Relaxed structures from a DFT study of a free-standing (110) film of 8 cation layers cut from polar orthorhombic (Pca21) ZrO2; polar axis c, in-plane lattice relaxed, with areas as cut, bare

They can include metastable forms, forms that only their symmetry keeps from distorting, and reference structures, such as a clean host or a free molecule. Many lattices were held, and may come from another functional. Learned potentials proposed many of the starting structures, and made any amorphous part.

A film (32 O and 16 Zr atoms), relaxed in r2SCAN+rVV10 with the lattice free:
48
Lattice="5.1429 -0.0001 0 -0.0002 7.2638 0 0 0 27.1" pbc="T T F"
O 2.891 0.904 7.033
O 0.051 5.227 6.998
O 2.522 5.347 7.186
Zr 1.251 3.644 7.436
O 0.367 1.748 7.518
Zr 1.342 7.013 7.472
O 3.058 3.258 8.357
Zr 3.842 5.215 8.75
Zr 3.815 1.418 8.781
O 5.125 6.903 9.093
O 0.494 4.031 9.207
O 2.533 6.971 9.215
O 5.131 1.77 10.595
O 3.115 4.644 10.633
O 2.555 1.878 10.729
Zr 1.246 0.074 10.905
Zr 1.289 3.533 11.062
O 0.543 5.506 11.479
O 3.116 7.015 11.958
Zr 3.842 1.699 12.427
Zr 3.839 5.211 12.548
O 5.137 3.37 12.74
O 0.543 0.623 12.819
O 2.564 3.497 12.846
O 3.114 1.155 14.279
O 5.134 5.545 14.253
O 2.565 5.672 14.357
Zr 1.267 3.831 14.549
Zr 1.271 0.079 14.67
O 0.543 2.028 15.138
O 3.115 3.536 15.617
Zr 3.859 5.51 16.036
Zr 3.816 1.704 16.192
O 5.125 7.165 16.368
O 2.558 0.009 16.503
O 0.543 4.399 16.465
O 5.103 2.073 17.882
O 3.063 5.01 17.891
O 2.551 2.14 18.006
Zr 1.241 0.361 18.317
Zr 1.269 3.829 18.346
O 0.484 5.785 18.739
O 2.941 0.031 19.577
Zr 3.911 2.03 19.627
Zr 3.821 5.397 19.662
O 5.092 3.696 19.911
O 0.32 0.878 20.064
O 2.621 3.816 20.102
